Relaxed structures: CdS/MgSe on MgS0.75Te0.25(001)

Each layer is strained to the substrate's lattice, and an alloy is one quasirandom cell.

Bulk CdS, strained in its (001) plane (CdS), relaxed in r2SCAN+rVV10:
{"group": "I-4m2", "cell": {"a": 4.135, "c": 5.884}, "sites": [["Cd", "2a", 0, 0, 0], ["S", "2d", 0, 0.5, 0.75]]}

A superlattice of the two layers (6 Cd, 6 Mg, 6 S and 6 Se atoms), relaxed in r2SCAN:
24
Lattice="4.1352 0 0 0 4.1352 0 0 0 35.7617" pbc="T T T"
Cd 0 0 0.708
S 2.068 0 2.191
Cd 2.068 2.067 3.669
S 0 2.067 5.147
Cd 0 0 6.623
S 2.068 0 8.102
Cd 2.068 2.067 9.579
S 0 2.068 11.058
Cd 0 0 12.535
S 2.068 0 14.014
Cd 2.068 2.068 15.493
S 0 2.068 16.983
Mg 0 0 18.307
Se 2.068 0 19.805
Mg 2.068 2.068 21.307
Se 0 2.068 22.815
Mg 0 0 24.319
Se 2.067 0 25.825
Mg 2.067 2.068 27.329
Se 0 2.068 28.834
Mg 0 0 30.338
Se 2.067 0 31.843
Mg 2.068 2.068 33.347
Se 0 2.067 34.836
